Relaxed crystal structures

RbNi2S2 (I4/mmm), relaxed in r2SCAN:
{"group": "I4/mmm", "cell": {"a": 3.742, "c": 13.645}, "sites": [["Rb", "2a", 0, 0, 0], ["Ni", "4d", 0, 0.5, 0.25], ["S", "4e", 0, 0, 0.3463]]}
